Relaxed crystal structures

KNa2As (Pmmn), relaxed in r2SCAN+rVV10:
{"group": "Pmmn", "origin": 2, "cell": {"a": 5.032, "b": 6.591, "c": 7.01}, "sites": [["K", "2a", 0.25, 0.25, 0.0691], ["Na", "4e", 0.25, 0.0227, 0.6193], ["As", "2b", 0.25, 0.75, 0.2799]]}

Na2HgPb (Cmcm), relaxed in r2SCAN:
{"group": "Cmcm", "cell": {"a": 9.663, "b": 7.893, "c": 6.038}, "sites": [["Hg", "4a", 0, 0, 0], ["Pb", "4c", 0, 0.3185, 0.25], ["Na", "8g", 0.1837, 0.6644, 0.25]]}

Na2MgPb (P63/mmc), relaxed in r2SCAN+rVV10:
{"group": "P6_3/mmc", "cell": {"a": 5.078, "c": 10.048}, "sites": [["Mg", "2b", 0, 0, 0.25], ["Pb", "2c", "1/3", "2/3", 0.25], ["Na", "4f", "1/3", "2/3", 0.58]]}

Na2SrPb (P63/mmc), relaxed in r2SCAN:
{"group": "P6_3/mmc", "cell": {"a": 5.759, "c": 9.932}, "sites": [["Sr", "2b", 0, 0, 0.25], ["Pb", "2c", "1/3", "2/3", 0.25], ["Na", "4f", "1/3", "2/3", 0.5722]]}

Na2SrPb (Pnma), relaxed in r2SCAN:
{"group": "Pnma", "cell": {"a": 10.04, "b": 5.491, "c": 9.853}, "sites": [["Sr", "4c", 0.0962, 0.25, 0.1312], ["Pb", "4c", 0.7623, 0.25, 0.0562], ["Na", "4c", 0.4245, 0.25, -0.0025], ["Na", "4c", 0.184, 0.25, 0.7609]]}

Na2BaPb (Pmmn), relaxed in r2SCAN+rVV10:
{"group": "Pmmn", "origin": 2, "cell": {"a": 5.56, "b": 6.941, "c": 7.481}, "sites": [["Ba", "2a", 0.25, 0.25, 0.0695], ["Na", "4e", 0.25, 0.018, 0.6058], ["Pb", "2b", 0.25, 0.75, 0.2427]]}

KNa2Bi (Pnma), relaxed in r2SCAN+rVV10:
{"group": "Pnma", "cell": {"a": 10.371, "b": 5.418, "c": 9.994}, "sites": [["K", "4c", 0.0787, 0.25, 0.1169], ["Bi", "4c", 0.7346, 0.25, 0.0595], ["Na", "4c", 0.4174, 0.25, 1.0368], ["Na", "4c", 0.222, 0.25, 0.7622]]}

Na2TlBi (Pmmn), relaxed in r2SCAN:
{"group": "Pmmn", "origin": 2, "cell": {"a": 5.346, "b": 7.626, "c": 5.542}, "sites": [["Tl", "2a", 0.25, 0.25, 0.1832], ["Na", "4e", 0.25, -0.0032, 0.7066], ["Bi", "2b", 0.25, 0.75, 0.2102]]}
